Relaxed structures from a DFT study of TiCl4 adsorbed on fluorinated α-Al2O3(1-102), with 8.2 terminal F and 8.2 bridging F per nm²

They can include metastable forms and reference structures, such as a clean host or a free molecule. Learned potentials proposed many of the starting structures, and made any amorphous part.

A slab (Al60Cl4F40O70Ti), relaxed in r2SCAN+rVV10 with the first 60 atoms held:
175
Lattice="10.7983 0 0 0.6738 11.2722 0 0 0 33" pbc="T T F"
F 8.85 0.266 5
F 0.411 1.904 5.001
F 4.666 2.52 5.001
F 7.024 4.159 5.001
F 0.482 4.775 5.001
F 2.84 6.413 5.001
F 7.095 7.029 5
F 9.453 8.667 5.001
F 2.911 9.284 5.001
F 5.269 10.922 5.001
F 1.98 0.335 6.452
F 6.678 0.714 6.452
F 8.594 2.59 6.452
F 2.493 2.968 6.452
F 4.409 4.844 6.452
F 9.107 5.222 6.452
F 11.023 7.099 6.452
F 4.922 7.477 6.452
F 6.838 9.353 6.452
F 0.738 9.731 6.452
Al 8.525 0.551 6.565
Al 0.829 1.789 6.566
Al 4.34 2.805 6.566
Al 7.442 4.043 6.566
Al 10.954 5.06 6.566
Al 3.258 6.297 6.566
Al 6.769 7.314 6.565
Al 9.871 8.552 6.565
Al 2.585 9.569 6.565
Al 5.686 10.806 6.566
O 10.213 0.896 7.395
O 4.372 1.134 7.395
O 6.029 3.15 7.395
O 10.986 3.389 7.395
O 1.844 5.405 7.395
O 6.801 5.643 7.395
O 8.458 7.659 7.395
O 2.617 7.898 7.395
O 4.273 9.914 7.395
O 9.231 10.152 7.395
Al 2.865 0.33 8.176
Al 6.187 1.45 8.176
Al 9.479 2.585 8.176
Al 2.002 3.704 8.176
Al 5.295 4.839 8.176
Al 8.616 5.959 8.176
Al 1.11 7.094 8.176
Al 4.431 8.213 8.176
Al 7.724 9.348 8.176
Al 11.045 10.468 8.176
O 8.004 1.367 8.489
O 1.796 1.802 8.488
O 3.819 3.622 8.489
O 8.411 4.057 8.489
O 10.433 5.876 8.489
O 4.226 6.311 8.489
O 6.248 8.13 8.489
O 10.84 8.565 8.489
O 2.063 10.385 8.489
O 6.655 10.82 8.489
O 10.098 2.155 9.843
O 1.314 3.98 9.849
O 1.726 6.669 9.848
O 8.337 8.918 9.85
O 5.485 1.725 9.851
O 5.91 4.419 9.854
O 7.917 6.236 9.852
O 3.737 8.493 9.852
O 10.348 10.738 9.851
O 4.145 11.176 9.853
Al 8.586 0.929 10.196
Al 1.111 2.06 10.197
Al 4.408 3.185 10.195
Al 7.724 4.299 10.191
Al 11.025 5.429 10.189
Al 3.538 6.548 10.192
Al 6.834 7.689 10.185
Al 10.157 8.809 10.189
Al 2.646 9.957 10.193
Al 5.957 11.083 10.191
O 7.089 0.089 10.912
O 1.23 0.35 10.927
O 2.919 2.348 10.913
O 7.83 2.59 10.861
O 9.529 4.607 10.899
O 3.668 4.854 10.925
O 5.346 6.862 10.921
O 10.272 7.109 10.922
O 1.156 9.109 10.92
O 6.09 9.37 10.919
Al 6.377 1.769 11.643
Al 9.648 2.885 11.605
Al 5.491 5.149 11.639
Al 8.773 6.254 11.631
Al 1.279 7.394 11.63
Al 4.589 8.536 11.612
Al 7.895 9.664 11.609
Al 11.194 10.803 11.629
Al 3.022 0.666 11.658
Al 2.175 4 11.663
O 4.841 0.543 11.982
O 9.434 0.959 11.969
O 0.667 2.797 11.972
O 5.288 3.226 11.981
O 7.295 5.053 12.005
O 1.091 5.484 11.963
O 3.097 7.305 11.973
O 7.697 7.735 11.973
O 9.7 9.541 11.976
O 3.511 9.992 11.972
O 8.907 3.134 13.205
O 6.937 1.312 13.347
O 2.806 3.574 13.329
O 4.807 5.42 13.349
O 9.371 5.863 13.345
O 5.174 8.12 13.336
O 7.217 9.903 13.347
O 1.002 10.296 13.328
O 2.34 0.9 13.386
O 0.599 7.64 13.362
Al 5.463 0.143 13.644
Al 4.58 3.496 13.644
Al 0.388 5.676 13.642
Al 3.711 6.869 13.633
Al 6.969 7.987 13.611
Al 10.314 9.089 13.618
Al 2.829 10.268 13.631
Al 8.828 1.398 13.738
Al 1.111 2.445 13.74
Al 7.979 4.531 13.7
O 10.578 1.439 14.372
O 4.748 1.804 14.45
O 0.64 4.099 14.393
O 2.238 6.096 14.436
O 2.971 8.582 14.414
O 4.632 10.584 14.425
O 9.59 10.778 14.437
O 6.397 3.826 14.454
O 7.121 6.386 14.459
O 8.82 8.303 14.465
Al 8.856 6.569 15.143
Al 8.126 9.936 15.069
Al 11.305 11.115 15.055
Al 3.287 0.952 15.177
Al 2.218 4.404 15.229
Al 5.73 5.423 15.205
Al 1.559 7.659 15.183
Al 4.652 8.91 15.209
Al 6.447 2.166 15.26
F 6.331 0.034 15.406
F 8.184 1.871 15.402
F 2.152 2.371 15.405
F 4.093 4.257 15.377
F 8.688 4.803 15.415
F 10.67 6.536 15.419
F 4.596 6.905 15.367
F 6.522 8.785 15.399
F 11.209 9.142 15.396
F 2.274 10.946 15.408
F 8.668 9.781 16.722
F 10.269 0.147 16.805
F 3.621 0.73 16.772
F 6.056 2.353 16.843
F 1.937 4.655 16.829
F 6.116 5.361 16.803
F 1.969 7.556 16.768
F 4.318 9.146 16.798
Cl 8.476 6.982 17.442
Al 10.821 11.063 18.509
Ti 8.454 9.031 18.616
Cl 11.104 8.953 18.608
Cl 6.409 9.651 18.642
F 9.132 10.928 18.907
F 0.165 0.872 19.397
Cl 8.588 8.164 20.595

A slab (Al60Cl4F40O70Ti), relaxed in r2SCAN+rVV10 with the first 60 atoms held:
175
Lattice="10.7983 0 0 0.6738 11.2722 0 0 0 33" pbc="T T F"
F 8.85 0.266 5
F 0.411 1.904 5.001
F 4.666 2.52 5.001
F 7.024 4.159 5.001
F 0.482 4.775 5.001
F 2.84 6.413 5.001
F 7.095 7.029 5
F 9.453 8.667 5.001
F 2.911 9.284 5.001
F 5.269 10.922 5.001
F 1.98 0.335 6.452
F 6.678 0.714 6.452
F 8.594 2.59 6.452
F 2.493 2.968 6.452
F 4.409 4.844 6.452
F 9.107 5.222 6.452
F 11.023 7.099 6.452
F 4.922 7.477 6.452
F 6.838 9.353 6.452
F 0.738 9.731 6.452
Al 8.525 0.551 6.565
Al 0.829 1.789 6.566
Al 4.34 2.805 6.566
Al 7.442 4.043 6.566
Al 10.954 5.06 6.566
Al 3.258 6.297 6.566
Al 6.769 7.314 6.565
Al 9.871 8.552 6.565
Al 2.585 9.569 6.565
Al 5.686 10.806 6.566
O 10.213 0.896 7.395
O 4.372 1.134 7.395
O 6.029 3.15 7.395
O 10.986 3.389 7.395
O 1.844 5.405 7.395
O 6.801 5.643 7.395
O 8.458 7.659 7.395
O 2.617 7.898 7.395
O 4.273 9.914 7.395
O 9.231 10.152 7.395
Al 2.865 0.33 8.176
Al 6.187 1.45 8.176
Al 9.479 2.585 8.176
Al 2.002 3.704 8.176
Al 5.295 4.839 8.176
Al 8.616 5.959 8.176
Al 1.11 7.094 8.176
Al 4.431 8.213 8.176
Al 7.724 9.348 8.176
Al 11.045 10.468 8.176
O 8.004 1.367 8.489
O 1.796 1.802 8.488
O 3.819 3.622 8.489
O 8.411 4.057 8.489
O 10.433 5.876 8.489
O 4.226 6.311 8.489
O 6.248 8.13 8.489
O 10.84 8.565 8.489
O 2.063 10.385 8.489
O 6.655 10.82 8.489
O 5.491 1.739 9.844
O 10.101 2.161 9.85
O 8.338 8.91 9.848
O 10.351 10.744 9.85
O 4.15 11.17 9.846
O 1.315 3.984 9.855
O 5.906 4.415 9.855
O 7.921 6.232 9.855
O 1.721 6.665 9.855
O 3.732 8.485 9.852
Al 8.59 0.927 10.187
Al 1.118 2.049 10.193
Al 4.405 3.186 10.194
Al 7.722 4.302 10.188
Al 11.023 5.435 10.192
Al 3.54 6.561 10.193
Al 6.833 7.694 10.193
Al 10.147 8.82 10.191
Al 2.646 9.95 10.194
Al 5.964 11.064 10.195
O 7.102 0.078 10.856
O 1.225 0.342 10.892
O 2.921 2.352 10.923
O 7.853 2.606 10.9
O 9.532 4.607 10.925
O 3.663 4.859 10.931
O 5.341 6.853 10.924
O 10.275 7.112 10.925
O 1.153 9.112 10.919
O 6.086 9.351 10.905
Al 3.057 0.632 11.636
Al 6.351 1.749 11.604
Al 9.66 2.885 11.624
Al 5.461 5.141 11.643
Al 8.779 6.28 11.629
Al 1.276 7.411 11.633
Al 4.596 8.536 11.633
Al 7.883 9.681 11.63
Al 11.21 10.798 11.631
Al 2.178 4.017 11.651
O 4.86 0.518 11.953
O 9.454 0.979 11.981
O 0.676 2.8 11.981
O 5.29 3.235 11.996
O 7.282 5.048 11.985
O 1.084 5.48 11.989
O 3.087 7.3 11.98
O 7.696 7.73 11.978
O 9.701 9.565 11.974
O 3.502 9.972 11.978
O 6.963 1.284 13.21
O 2.277 0.853 13.274
O 8.984 3.159 13.343
O 7.193 9.911 13.321
O 0.976 10.342 13.346
O 2.769 3.594 13.369
O 4.805 5.423 13.367
O 9.368 5.846 13.361
O 0.591 7.665 13.358
O 5.166 8.092 13.351
Al 8.661 1.267 13.643
Al 1.313 2.32 13.633
Al 7.909 4.61 13.63
Al 3.689 6.902 13.646
Al 6.989 8.061 13.633
Al 10.309 9.142 13.636
Al 5.528 0.239 13.723
Al 4.652 3.368 13.709
Al 0.393 5.756 13.655
Al 2.822 10.293 13.663
O 4.601 1.728 14.311
O 10.578 1.565 14.421
O 0.549 4.057 14.444
O 2.204 6.079 14.44
O 7.173 6.355 14.429
O 8.825 8.357 14.436
O 6.471 3.87 14.538
O 2.968 8.561 14.454
O 4.588 10.581 14.47
O 9.568 10.862 14.452
Al 5.704 5.486 15.061
Al 9.943 3.134 15.174
Al 2.277 4.378 15.179
Al 8.859 6.704 15.214
Al 11.256 11.165 15.194
Al 3.432 0.916 15.343
Al 1.546 7.69 15.25
Al 4.663 8.95 15.268
Al 8.149 9.958 15.264
F 2.181 2.3 15.377
F 4.109 4.236 15.367
F 8.842 4.601 15.419
F 10.688 6.511 15.39
F 4.604 6.846 15.426
F 6.502 8.72 15.381
F 11.188 9.168 15.403
F 2.242 10.982 15.4
F 6.982 11.261 15.378
F 8.315 2.169 15.477
Al 6.854 3.278 16.383
F 5.585 2.289 16.661
F 6.193 4.995 16.663
F 10.163 0.375 16.771
F 10.541 2.887 16.772
F 1.94 4.585 16.771
F 8.46 6.83 16.796
F 1.904 7.553 16.835
F 8.678 9.764 16.804
F 3.626 0.618 16.927
F 4.354 9.079 16.863
Cl 8.045 3.347 18.148
Ti 10.398 1.755 18.509
Cl 1.493 0.756 18.751
Cl 9.037 0.475 19.599
Cl 10.796 3.425 19.835

A slab (Al60F40O70), relaxed in r2SCAN+rVV10 with the first 60 atoms held:
170
Lattice="10.7983 0 0 0.6738 11.2722 0 0 0 29" pbc="T T F"
F 8.85 0.266 5
F 0.411 1.904 5.001
F 4.666 2.52 5.001
F 7.024 4.159 5.001
F 0.482 4.775 5.001
F 2.84 6.413 5.001
F 7.095 7.029 5
F 9.453 8.667 5.001
F 2.911 9.284 5.001
F 5.269 10.922 5.001
F 1.98 0.335 6.452
F 6.678 0.714 6.452
F 8.594 2.59 6.452
F 2.493 2.968 6.452
F 4.409 4.844 6.452
F 9.107 5.222 6.452
F 11.023 7.099 6.452
F 4.922 7.477 6.452
F 6.838 9.353 6.452
F 0.738 9.731 6.452
Al 8.525 0.551 6.565
Al 0.829 1.789 6.566
Al 4.34 2.805 6.566
Al 7.442 4.043 6.566
Al 10.954 5.06 6.566
Al 3.258 6.297 6.566
Al 6.769 7.314 6.565
Al 9.871 8.552 6.565
Al 2.585 9.569 6.565
Al 5.686 10.806 6.566
O 10.213 0.896 7.395
O 4.372 1.134 7.395
O 6.029 3.15 7.395
O 10.986 3.389 7.395
O 1.844 5.405 7.395
O 6.801 5.643 7.395
O 8.458 7.659 7.395
O 2.617 7.898 7.395
O 4.273 9.914 7.395
O 9.231 10.152 7.395
Al 2.865 0.33 8.176
Al 6.187 1.45 8.176
Al 9.479 2.585 8.176
Al 2.002 3.704 8.176
Al 5.295 4.839 8.176
Al 8.616 5.959 8.176
Al 1.11 7.094 8.176
Al 4.431 8.213 8.176
Al 7.724 9.348 8.176
Al 11.045 10.468 8.176
O 8.004 1.367 8.489
O 1.796 1.802 8.488
O 3.819 3.622 8.489
O 8.411 4.057 8.489
O 10.433 5.876 8.489
O 4.226 6.311 8.489
O 6.248 8.13 8.489
O 10.84 8.565 8.489
O 2.063 10.385 8.489
O 6.655 10.82 8.489
O 10.1 2.153 9.844
O 1.316 3.978 9.849
O 1.727 6.671 9.847
O 5.485 1.725 9.851
O 5.91 4.419 9.852
O 7.915 6.239 9.851
O 3.736 8.494 9.855
O 8.337 8.918 9.851
O 10.348 10.736 9.852
O 4.144 11.176 9.854
Al 8.586 0.926 10.197
Al 1.113 2.06 10.198
Al 4.409 3.186 10.196
Al 7.722 4.292 10.187
Al 11.03 5.427 10.187
Al 3.538 6.549 10.193
Al 6.829 7.695 10.187
Al 10.158 8.811 10.189
Al 2.645 9.961 10.195
Al 5.955 11.082 10.193
O 7.088 0.087 10.908
O 1.229 0.352 10.929
O 2.92 2.349 10.917
O 7.831 2.588 10.86
O 9.531 4.604 10.892
O 3.669 4.855 10.923
O 5.345 6.864 10.921
O 10.275 7.109 10.916
O 1.156 9.112 10.922
O 6.089 9.369 10.922
Al 6.375 1.768 11.642
Al 9.651 2.88 11.604
Al 5.485 5.152 11.64
Al 8.772 6.254 11.604
Al 1.279 7.4 11.63
Al 4.58 8.54 11.616
Al 7.899 9.667 11.611
Al 11.196 10.803 11.637
Al 3.019 0.667 11.667
Al 2.182 3.996 11.668
O 4.839 0.543 11.982
O 9.435 0.957 11.971
O 0.669 2.799 11.979
O 5.29 3.231 11.982
O 7.297 5.049 11.998
O 1.105 5.484 11.956
O 3.093 7.31 11.984
O 7.701 7.737 11.977
O 9.702 9.538 11.983
O 3.505 9.996 11.981
O 8.91 3.124 13.205
O 6.939 1.307 13.334
O 2.812 3.588 13.338
O 4.806 5.431 13.348
O 9.401 5.846 13.301
O 5.159 8.129 13.334
O 1.003 10.299 13.335
O 2.337 0.909 13.393
O 0.591 7.631 13.365
O 7.215 9.903 13.351
Al 5.463 0.156 13.648
Al 0.438 5.681 13.632
Al 6.938 8.009 13.6
Al 10.326 9.1 13.631
Al 2.83 10.274 13.649
Al 8.816 1.388 13.746
Al 4.585 3.509 13.651
Al 7.951 4.494 13.676
Al 3.712 6.884 13.651
Al 1.102 2.446 13.752
O 10.568 1.439 14.388
O 4.749 1.814 14.447
O 0.644 4.109 14.397
O 7.13 6.401 14.413
O 4.632 10.589 14.434
O 9.578 10.773 14.443
O 6.396 3.833 14.456
O 2.227 6.111 14.467
O 8.827 8.305 14.498
O 2.972 8.589 14.455
Al 8.893 6.537 14.931
Al 8.108 9.938 15.087
Al 11.301 11.12 15.088
Al 3.288 0.964 15.187
Al 5.75 5.439 15.225
Al 1.565 7.672 15.245
Al 6.426 2.18 15.306
Al 2.222 4.4 15.251
Al 4.65 8.934 15.265
F 6.324 0.052 15.41
F 8.159 1.874 15.407
F 2.153 2.387 15.409
F 4.113 4.286 15.394
F 8.677 4.841 15.395
F 4.605 6.91 15.373
F 6.539 8.789 15.399
F 11.197 9.129 15.386
F 2.273 10.958 15.415
F 10.602 6.557 15.463
F 3.646 0.752 16.77
F 5.971 2.477 16.843
F 1.943 4.676 16.841
F 6.273 5.49 16.782
F 1.896 7.617 16.842
F 8.62 9.843 16.779
F 10.857 11.252 16.8
F 4.405 9.159 16.86
Al 9.618 10.749 17.969
F 8.094 0.807 18.346
F 10.242 9.622 18.957

A slab (Al60Cl4F40O70Ti), relaxed in r2SCAN+rVV10 with the first 60 atoms held:
175
Lattice="10.7983 0 0 0.6738 11.2722 0 0 0 33" pbc="T T F"
F 8.85 0.266 5
F 0.411 1.904 5.001
F 4.666 2.52 5.001
F 7.024 4.159 5.001
F 0.482 4.775 5.001
F 2.84 6.413 5.001
F 7.095 7.029 5
F 9.453 8.667 5.001
F 2.911 9.284 5.001
F 5.269 10.922 5.001
F 1.98 0.335 6.452
F 6.678 0.714 6.452
F 8.594 2.59 6.452
F 2.493 2.968 6.452
F 4.409 4.844 6.452
F 9.107 5.222 6.452
F 11.023 7.099 6.452
F 4.922 7.477 6.452
F 6.838 9.353 6.452
F 0.738 9.731 6.452
Al 8.525 0.551 6.565
Al 0.829 1.789 6.566
Al 4.34 2.805 6.566
Al 7.442 4.043 6.566
Al 10.954 5.06 6.566
Al 3.258 6.297 6.566
Al 6.769 7.314 6.565
Al 9.871 8.552 6.565
Al 2.585 9.569 6.565
Al 5.686 10.806 6.566
O 10.213 0.896 7.395
O 4.372 1.134 7.395
O 6.029 3.15 7.395
O 10.986 3.389 7.395
O 1.844 5.405 7.395
O 6.801 5.643 7.395
O 8.458 7.659 7.395
O 2.617 7.898 7.395
O 4.273 9.914 7.395
O 9.231 10.152 7.395
Al 2.865 0.33 8.176
Al 6.187 1.45 8.176
Al 9.479 2.585 8.176
Al 2.002 3.704 8.176
Al 5.295 4.839 8.176
Al 8.616 5.959 8.176
Al 1.11 7.094 8.176
Al 4.431 8.213 8.176
Al 7.724 9.348 8.176
Al 11.045 10.468 8.176
O 8.004 1.367 8.489
O 1.796 1.802 8.488
O 3.819 3.622 8.489
O 8.411 4.057 8.489
O 10.433 5.876 8.489
O 4.226 6.311 8.489
O 6.248 8.13 8.489
O 10.84 8.565 8.489
O 2.063 10.385 8.489
O 6.655 10.82 8.489
O 5.484 1.725 9.849
O 10.1 2.153 9.843
O 1.726 6.67 9.85
O 1.315 3.981 9.85
O 5.91 4.42 9.852
O 7.917 6.238 9.851
O 3.738 8.493 9.854
O 8.336 8.919 9.851
O 10.348 10.736 9.851
O 4.144 11.175 9.854
Al 8.589 0.925 10.195
Al 1.113 2.058 10.199
Al 4.405 3.185 10.193
Al 7.726 4.3 10.191
Al 11.025 5.431 10.191
Al 3.537 6.553 10.192
Al 6.835 7.692 10.186
Al 10.156 8.809 10.189
Al 2.646 9.955 10.194
Al 5.956 11.082 10.191
O 7.089 0.09 10.912
O 1.23 0.348 10.93
O 2.919 2.349 10.917
O 7.832 2.589 10.857
O 9.53 4.605 10.897
O 3.668 4.857 10.926
O 5.346 6.865 10.922
O 10.271 7.109 10.918
O 1.157 9.11 10.92
O 6.09 9.371 10.921
Al 6.379 1.769 11.636
Al 9.651 2.882 11.6
Al 5.491 5.152 11.627
Al 8.773 6.258 11.632
Al 1.276 7.395 11.634
Al 4.593 8.537 11.619
Al 7.897 9.665 11.613
Al 11.196 10.795 11.637
Al 3.018 0.664 11.661
Al 2.17 4.005 11.665
O 4.839 0.544 11.979
O 9.437 0.954 11.969
O 0.669 2.796 11.975
O 5.287 3.227 11.971
O 7.294 5.052 11.998
O 1.09 5.486 11.968
O 3.097 7.313 11.978
O 7.696 7.737 11.977
O 9.701 9.538 11.978
O 3.512 9.991 11.98
O 8.914 3.122 13.198
O 6.934 1.322 13.345
O 2.809 3.588 13.335
O 4.802 5.434 13.341
O 9.362 5.86 13.34
O 7.215 9.911 13.347
O 1.004 10.291 13.336
O 2.339 0.904 13.388
O 0.599 7.637 13.354
O 5.178 8.121 13.352
Al 5.458 0.141 13.637
Al 4.576 3.475 13.624
Al 0.372 5.691 13.649
Al 3.698 6.898 13.641
Al 6.986 7.991 13.625
Al 10.308 9.076 13.628
Al 2.828 10.265 13.642
Al 8.836 1.387 13.737
Al 1.099 2.445 13.745
Al 8.003 4.531 13.682
O 10.579 1.431 14.383
O 4.743 1.809 14.437
O 6.399 3.832 14.421
O 0.642 4.105 14.389
O 4.63 10.588 14.43
O 9.583 10.773 14.433
O 2.252 6.108 14.457
O 7.111 6.38 14.461
O 8.811 8.306 14.479
O 2.98 8.58 14.451
Al 5.699 5.424 15.076
Al 8.115 9.941 15.085
Al 11.306 11.104 15.069
Al 3.28 0.956 15.176
Al 6.454 2.157 15.222
Al 2.223 4.406 15.212
Al 8.839 6.556 15.226
Al 1.555 7.651 15.236
Al 4.665 8.933 15.239
F 6.317 0.07 15.397
F 8.185 1.861 15.399
F 2.153 2.38 15.402
F 4.131 4.273 15.372
F 8.673 4.754 15.387
F 10.69 6.511 15.395
F 4.62 6.881 15.391
F 6.543 8.811 15.402
F 11.193 9.118 15.389
F 2.284 10.953 15.412
F 3.671 0.772 16.76
F 6.077 2.531 16.785
F 2.008 4.652 16.824
F 6.082 5.346 16.779
F 1.924 7.612 16.83
F 4.428 9.121 16.846
F 8.604 9.977 16.786
F 10.887 11.264 16.791
Cl 8.454 6.998 17.324
Al 9.693 10.72 17.978
F 8.271 0.772 18.56
Ti 6.716 5.196 18.623
F 10.33 9.528 18.88
Cl 8.414 3.929 18.97
Cl 5.013 4.059 19.281
Cl 6.683 6.826 20.047

A slab (Al60Cl4F40O70Ti), relaxed in r2SCAN+rVV10 with the first 60 atoms held:
175
Lattice="10.7983 0 0 0.6738 11.2722 0 0 0 33" pbc="T T F"
F 8.85 0.266 5
F 0.411 1.904 5.001
F 4.666 2.52 5.001
F 7.024 4.159 5.001
F 0.482 4.775 5.001
F 2.84 6.413 5.001
F 7.095 7.029 5
F 9.453 8.667 5.001
F 2.911 9.284 5.001
F 5.269 10.922 5.001
F 1.98 0.335 6.452
F 6.678 0.714 6.452
F 8.594 2.59 6.452
F 2.493 2.968 6.452
F 4.409 4.844 6.452
F 9.107 5.222 6.452
F 11.023 7.099 6.452
F 4.922 7.477 6.452
F 6.838 9.353 6.452
F 0.738 9.731 6.452
Al 8.525 0.551 6.565
Al 0.829 1.789 6.566
Al 4.34 2.805 6.566
Al 7.442 4.043 6.566
Al 10.954 5.06 6.566
Al 3.258 6.297 6.566
Al 6.769 7.314 6.565
Al 9.871 8.552 6.565
Al 2.585 9.569 6.565
Al 5.686 10.806 6.566
O 10.213 0.896 7.395
O 4.372 1.134 7.395
O 6.029 3.15 7.395
O 10.986 3.389 7.395
O 1.844 5.405 7.395
O 6.801 5.643 7.395
O 8.458 7.659 7.395
O 2.617 7.898 7.395
O 4.273 9.914 7.395
O 9.231 10.152 7.395
Al 2.865 0.33 8.176
Al 6.187 1.45 8.176
Al 9.479 2.585 8.176
Al 2.002 3.704 8.176
Al 5.295 4.839 8.176
Al 8.616 5.959 8.176
Al 1.11 7.094 8.176
Al 4.431 8.213 8.176
Al 7.724 9.348 8.176
Al 11.045 10.468 8.176
O 8.004 1.367 8.489
O 1.796 1.802 8.488
O 3.819 3.622 8.489
O 8.411 4.057 8.489
O 10.433 5.876 8.489
O 4.226 6.311 8.489
O 6.248 8.13 8.489
O 10.84 8.565 8.489
O 2.063 10.385 8.489
O 6.655 10.82 8.489
O 5.484 1.725 9.849
O 10.1 2.153 9.843
O 1.726 6.67 9.85
O 1.315 3.981 9.85
O 5.91 4.42 9.852
O 7.917 6.238 9.851
O 3.738 8.493 9.854
O 8.336 8.919 9.851
O 10.348 10.736 9.851
O 4.144 11.175 9.854
Al 8.589 0.925 10.195
Al 1.113 2.059 10.198
Al 4.405 3.185 10.193
Al 7.726 4.3 10.191
Al 11.025 5.431 10.191
Al 3.537 6.553 10.192
Al 6.835 7.692 10.186
Al 10.156 8.809 10.189
Al 2.646 9.955 10.194
Al 5.956 11.082 10.191
O 7.089 0.09 10.912
O 1.23 0.348 10.929
O 2.918 2.349 10.917
O 7.832 2.589 10.857
O 9.53 4.605 10.897
O 3.668 4.857 10.926
O 5.346 6.865 10.922
O 10.271 7.109 10.918
O 1.157 9.11 10.92
O 6.09 9.371 10.921
Al 6.379 1.769 11.636
Al 9.651 2.882 11.6
Al 5.491 5.152 11.627
Al 8.773 6.258 11.632
Al 1.276 7.395 11.634
Al 4.593 8.537 11.619
Al 7.897 9.665 11.613
Al 11.196 10.795 11.637
Al 3.018 0.664 11.661
Al 2.17 4.005 11.665
O 4.839 0.544 11.979
O 9.437 0.954 11.969
O 0.669 2.796 11.975
O 5.287 3.227 11.971
O 7.294 5.052 11.998
O 1.09 5.486 11.968
O 3.097 7.313 11.978
O 7.696 7.737 11.977
O 9.701 9.538 11.978
O 3.512 9.991 11.98
O 8.914 3.122 13.198
O 6.934 1.321 13.345
O 2.809 3.588 13.335
O 4.802 5.434 13.341
O 9.362 5.86 13.34
O 7.215 9.912 13.347
O 1.004 10.292 13.336
O 2.339 0.905 13.388
O 0.599 7.637 13.354
O 5.178 8.121 13.352
Al 5.458 0.142 13.637
Al 4.576 3.475 13.623
Al 0.372 5.691 13.649
Al 3.698 6.898 13.641
Al 6.986 7.991 13.625
Al 10.308 9.077 13.627
Al 2.828 10.265 13.642
Al 8.835 1.387 13.737
Al 1.098 2.445 13.745
Al 8.003 4.531 13.682
O 10.579 1.431 14.383
O 4.743 1.809 14.437
O 6.399 3.832 14.421
O 0.642 4.105 14.389
O 4.63 10.589 14.43
O 9.583 10.773 14.433
O 2.252 6.108 14.457
O 7.111 6.38 14.461
O 8.811 8.306 14.48
O 2.979 8.58 14.451
Al 5.699 5.424 15.076
Al 8.115 9.941 15.085
Al 11.306 11.104 15.069
Al 3.28 0.956 15.176
Al 6.454 2.157 15.223
Al 2.223 4.406 15.212
Al 8.838 6.556 15.226
Al 1.555 7.651 15.236
Al 4.665 8.933 15.239
F 6.317 0.07 15.397
F 8.185 1.861 15.399
F 2.153 2.38 15.402
F 4.131 4.273 15.372
F 8.673 4.754 15.387
F 10.69 6.511 15.395
F 4.62 6.881 15.39
F 6.543 8.812 15.402
F 11.193 9.118 15.389
F 2.284 10.954 15.412
F 3.671 0.771 16.76
F 6.076 2.533 16.786
F 2.008 4.652 16.823
F 6.083 5.347 16.778
F 1.923 7.612 16.83
F 4.428 9.121 16.846
F 8.604 9.977 16.786
F 10.887 11.265 16.791
Cl 8.455 6.997 17.325
Al 9.686 10.733 17.977
F 8.26 0.79 18.54
Ti 6.709 5.204 18.626
F 10.316 9.55 18.896
Cl 8.403 3.938 18.989
Cl 5.002 4.07 19.278
Cl 6.667 6.842 20.04
